Relaxed crystal structures

Ta6SnGe (Pm-3), no spin, relaxed in r2SCAN:
{"group": "Pm-3", "cell": {"a": 5.223}, "sites": [["Sn", "1a", 0, 0, 0], ["Ge", "1b", 0.5, 0.5, 0.5], ["Ta", "6f", 0.2524, 0, 0.5]]}

HfTa5SnSb (Pmm2), relaxed in r2SCAN:
{"group": "Pmm2", "cell": {"a": 5.319, "b": 5.332, "c": 5.323}, "sites": [["Sn", "1a", 0, 0, 0.995], ["Sb", "1d", 0.5, 0.5, 0.491], ["Ta", "2e", 0.2511, 0, 0.4973], ["Ta", "2h", 0.5, 0.2513, 0.9889], ["Hf", "1b", 0, 0.5, 0.2432], ["Ta", "1b", 0, 0.5, 0.7439]]}

PdAuSn3Bi3 (R3m), relaxed in r2SCAN:
{"group": "R3m", "cell": {"a": 4.295, "c": 41.601}, "sites": [["Pd", "3a", 0, 0, 0], ["Sn", "3a", 0, 0, 0.3659], ["Au", "3a", 0, 0, 0.0681], ["Sn", "3a", 0, 0, 0.7659], ["Bi", "3a", 0, 0, 0.4892], ["Bi", "3a", 0, 0, 0.1989], ["Bi", "3a", 0, 0, 0.9298], ["Sn", "3a", 0, 0, 0.6389]]}

La3Ni2Sn7 (Cmmm), relaxed in r2SCAN:
{"group": "Cmmm", "cell": {"a": 4.621, "b": 27.709, "c": 4.645}, "sites": [["La", "2d", 0, 0, 0.5], ["La", "4i", 0, 0.3153, 0], ["Ni", "4j", 0, 0.1277, 0.5], ["Sn", "2b", 0.5, 0, 0], ["Sn", "4i", 0, 0.0898, 0], ["Sn", "4j", 0, 0.4101, 0.5], ["Sn", "4j", 0, 0.2183, 0.5]]}

Pd2Au2Sn5Bi3 (P1), no spin, relaxed in r2SCAN:
{"group": "P1", "cell": {"a": 6.77, "b": 6.653, "c": 6.747, "alpha": 96, "beta": 93.56, "gamma": 93.41}, "sites": [["Pd", "1a", 0, 0, 0], ["Pd", "1a", 0.4739, 0.4891, -0.0358], ["Au", "1a", 0.4797, -0.0392, 0.4599], ["Au", "1a", -0.0319, 0.4806, 0.4799], ["Bi", "1a", 0.3073, 0.3025, 0.2823], ["Bi", "1a", 0.5826, 0.5866, 0.5986], ["Bi", "1a", 0.8768, 0.0996, 0.6189], ["Sn", "1a", 0.095, 0.8278, 0.3362], ["Sn", "1a", 0.1099, 0.6182, 0.872], ["Sn", "1a", 0.8273, 0.3651, 0.0822], ["Sn", "1a", 0.6275, 0.8743, 0.0867], ["Sn", "1a", 0.356, 0.0947, 0.831]]}

Pd3Au4Sn (P4mm), relaxed in r2SCAN:
{"group": "P4mm", "cell": {"a": 4.081, "c": 8.104}, "sites": [["Sn", "1a", 0, 0, 0.005], ["Pd", "1b", 0.5, 0.5, -0.0226], ["Pd", "2c", 0.5, 0, 0.226], ["Au", "1a", 0, 0, 0.4705], ["Au", "1b", 0.5, 0.5, 0.47], ["Au", "2c", 0.5, 0, 0.7293]]}

Pd4Au5Sn3 (P4/mmm), no spin, relaxed in r2SCAN:
{"group": "P4/mmm", "cell": {"a": 4.19, "c": 11.982}, "sites": [["Sn", "1a", 0, 0, 0], ["Au", "1c", 0.5, 0.5, 0], ["Pd", "4i", 0, 0.5, 0.1605], ["Au", "2g", 0, 0, 0.3322], ["Sn", "2h", 0.5, 0.5, 0.31], ["Au", "2e", 0, 0.5, 0.5]]}

Pd4Au3Zn3Sn2 (P-3m1), no spin, relaxed in r2SCAN:
{"group": "P-3m1", "cell": {"a": 4.461, "c": 11.356}, "sites": [["Zn", "1a", 0, 0, 0], ["Pd", "2d", "1/3", "2/3", 0.089], ["Sn", "2d", "2/3", "1/3", 0.156], ["Pd", "2c", 0, 0, 0.2419], ["Zn", "2d", "1/3", "2/3", 0.3448], ["Au", "2d", "2/3", "1/3", 0.3994], ["Au", "1b", 0, 0, 0.5]]}

Mg3Pd4Au3Sn2 (P-3m1), relaxed in r2SCAN:
{"group": "P-3m1", "cell": {"a": 4.562, "c": 11.332}, "sites": [["Mg", "1a", 0, 0, 0], ["Pd", "2d", "1/3", "2/3", 0.0894], ["Sn", "2d", "2/3", "1/3", 0.1591], ["Pd", "2c", 0, 0, 0.24], ["Mg", "2d", "1/3", "2/3", 0.3412], ["Au", "2d", "2/3", "1/3", 0.406], ["Au", "1b", 0, 0, 0.5]]}
